Relaxed crystal structures

CaMoN2 (Pnma), no spin, relaxed in r2SCAN:
{"group": "Pnma", "cell": {"a": 5.615, "b": 3.188, "c": 10.752}, "sites": [["Ca", "4c", 0.0913, 0.25, 0.131], ["Mo", "4c", 0.4098, 0.25, 0.8794], ["N", "4c", 0.1629, 0.25, 0.7553], ["N", "4c", 0.2171, 0.25, 0.4855]]}

SmTaN2 (Pnma), relaxed in r2SCAN:
{"group": "Pnma", "cell": {"a": 5.744, "b": 3.306, "c": 11.042}, "sites": [["Sm", "4c", 0.088, 0.25, 0.136], ["Ta", "4c", 0.4202, 0.25, 0.8861], ["N", "4c", 0.1645, 0.25, 0.7561], ["N", "4c", 0.2281, 0.25, 0.4913]]}

ErWN2 (Pnma), relaxed in r2SCAN:
{"group": "Pnma", "cell": {"a": 5.666, "b": 3.16, "c": 10.441}, "sites": [["Er", "4c", 0.0788, 0.25, 0.146], ["W", "4c", 0.4344, 0.25, 0.9061], ["N", "4c", 0.165, 0.25, 0.7513], ["N", "4c", 0.2657, 0.25, 0.4938]]}

ErMoN2 (Pnma), relaxed in r2SCAN:
{"group": "Pnma", "cell": {"a": 5.654, "b": 3.158, "c": 10.485}, "sites": [["Er", "4c", 0.0778, 0.25, 0.1469], ["Mo", "4c", 0.4349, 0.25, 0.9079], ["N", "4c", 0.1652, 0.25, 0.7508], ["N", "4c", 0.2629, 0.25, 0.494]]}

ScNbN2 (Pnma), relaxed in r2SCAN:
{"group": "Pnma", "cell": {"a": 5.502, "b": 3.081, "c": 10.708}, "sites": [["Sc", "4c", 0.0923, 0.25, 0.1337], ["Nb", "4c", 0.408, 0.25, 0.8876], ["N", "4c", 0.1483, 0.25, 0.7596], ["N", "4c", 0.2641, 0.25, 0.5028]]}

ErNbN2 (Pnma), relaxed in r2SCAN:
{"group": "Pnma", "cell": {"a": 5.624, "b": 3.207, "c": 10.928}, "sites": [["Er", "4c", 0.089, 0.25, 0.1366], ["Nb", "4c", 0.4155, 0.25, 0.8882], ["N", "4c", 0.16, 0.25, 0.7574], ["N", "4c", 0.251, 0.25, 0.498]]}
